Relaxed surfaces of Ni4Se5O19 (Amm2)

Miller indices refer to the conventional cell with roughly a = 15.3 Å, b = 5.5 Å, c = 8.2 Å. A slab's termination, or an adsorbate's site, needn't be the most stable one. Unless it was free, the lattice is the bulk crystal's, which may come from another functional.

A (010) slab (24 Ni, 114 O and 30 Se atoms), relaxed in r2SCAN+rVV10+U with the first 66 atoms held:
168
Lattice="8.1934 0 0 0 15.3409 0 0 0 30.3036" pbc="T T F"
O 0.201 0 12.401
O 3.895 3.113 12.449
O 7.992 3.113 12.401
O 0.135 6.182 12.408
O 4.231 6.182 12.443
O 0.135 9.159 12.408
O 4.231 9.159 12.443
O 3.895 12.228 12.449
O 7.992 12.228 12.401
O 4.297 0 12.45
Se 5.313 0 13.789
O 6.182 1.376 13.789
Ni 0.001 1.558 13.789
O 2.013 1.724 13.789
Se 2.88 3.101 13.789
O 2.009 4.474 13.789
Ni 0.011 4.698 13.789
O 6.223 4.941 13.789
Se 5.134 6.13 13.789
O 6.057 7.67 13.789
Se 5.134 9.211 13.789
O 6.223 10.4 13.789
Ni 0.011 10.643 13.789
O 2.009 10.867 13.789
Se 2.88 12.24 13.789
O 2.013 13.617 13.789
Ni 0.001 13.783 13.789
O 6.182 13.965 13.789
O 4.297 0 15.127
O 3.895 3.113 15.128
O 4.231 6.182 15.135
O 4.231 9.159 15.135
O 3.895 12.228 15.128
O 0.201 0 15.177
O 7.992 3.113 15.176
O 0.135 6.182 15.169
O 0.135 9.159 15.169
O 7.992 12.228 15.176
Se 1.217 0 16.515
O 2.086 1.376 16.515
Ni 4.098 1.558 16.515
O 6.11 1.724 16.515
Se 6.976 3.101 16.515
O 6.106 4.474 16.515
Ni 4.107 4.698 16.515
O 2.126 4.941 16.515
Se 1.037 6.13 16.515
O 1.96 7.67 16.515
Se 1.037 9.211 16.515
O 2.126 10.4 16.515
Ni 4.107 10.643 16.515
O 6.106 10.867 16.515
Se 6.976 12.24 16.515
O 6.11 13.617 16.515
Ni 4.098 13.783 16.515
O 2.086 13.965 16.515
O 0.201 0 17.853
O 4.297 0 17.903
O 3.895 3.113 17.902
O 7.992 3.113 17.854
O 0.135 6.182 17.861
O 4.231 6.182 17.895
O 0.135 9.159 17.861
O 4.231 9.159 17.895
O 3.895 12.228 17.902
O 7.992 12.228 17.854
O 4.266 6.177 6.776
O 4.265 9.163 6.777
O 4.321 -0.001 7.014
O 3.938 3.124 7.061
O 3.938 12.215 7.061
O 6.439 5.059 7.94
O 6.44 10.278 7.939
Se 5.177 6.117 8.067
Se 5.177 9.221 8.068
Se 5.359 0 8.209
O 6.357 1.342 8.192
O 1.862 1.772 8.184
Se 2.86 3.111 8.223
O 1.874 4.456 8.175
O 6.097 7.669 8.215
O 1.874 10.884 8.177
Se 2.86 12.23 8.223
O 1.861 13.568 8.183
O 6.357 13.999 8.192
Ni 0.031 4.772 8.545
Ni 0.03 10.569 8.546
Ni 0.011 1.575 8.61
Ni 0.011 13.766 8.61
O 4.377 6.045 9.495
O 4.379 9.294 9.498
O 4.493 0 9.699
O 3.697 3.108 9.724
O 0.156 6.293 9.744
O 0.158 9.047 9.744
O 3.696 12.234 9.725
O 0.197 0 9.788
O 8 3.174 9.755
O 8 12.167 9.755
O 2.092 1.384 11.046
Ni 4.105 1.558 10.998
O 6.119 1.748 11.026
O 6.11 4.516 11.019
Ni 4.108 4.704 10.967
O 2.125 4.948 11.017
O 2.125 10.394 11.02
Ni 4.108 10.638 10.967
O 6.11 10.826 11.019
O 6.119 13.593 11.026
Ni 4.105 13.784 10.998
O 2.092 13.957 11.045
Se 1.255 0 11.11
Se 6.953 3.133 11.09
Se 1.068 6.156 11.088
O 2.016 7.671 11.133
Se 1.069 9.184 11.089
Se 6.954 12.208 11.091
Se 5.352 0 19.194
Se 2.857 3.133 19.213
Se 5.165 6.156 19.215
O 6.113 7.671 19.17
Se 5.166 9.184 19.215
Se 2.857 12.208 19.213
O 6.189 1.384 19.258
Ni 0.008 1.558 19.306
O 2.022 1.748 19.278
O 2.014 4.516 19.285
Ni 0.011 4.704 19.336
O 6.222 4.948 19.286
O 6.222 10.394 19.284
Ni 0.011 10.638 19.337
O 2.014 10.826 19.285
O 2.023 13.593 19.278
Ni 0.009 13.784 19.306
O 6.189 13.957 19.258
O 4.294 0 20.516
O 3.904 3.174 20.548
O 3.904 12.167 20.548
O 0.396 0 20.605
O 7.794 3.108 20.579
O 4.253 6.293 20.56
O 4.255 9.047 20.56
O 7.793 12.234 20.579
O 0.28 6.045 20.808
O 0.283 9.294 20.806
Ni 4.107 1.575 21.693
Ni 4.107 13.766 21.693
Ni 4.128 4.772 21.758
Ni 4.127 10.569 21.757
Se 1.262 0 22.094
O 2.26 1.342 22.111
O 5.958 1.772 22.12
Se 6.957 3.111 22.081
O 5.971 4.456 22.129
O 2 7.669 22.088
O 5.971 10.884 22.127
Se 6.957 12.23 22.081
O 5.958 13.568 22.121
O 2.26 13.999 22.111
Se 1.08 6.117 22.236
Se 1.08 9.221 22.236
O 2.343 5.059 22.363
O 2.343 10.278 22.364
O 8.034 3.124 23.243
O 8.035 12.215 23.242
O 0.224 -0.001 23.289
O 0.169 6.177 23.528
O 0.168 9.163 23.526
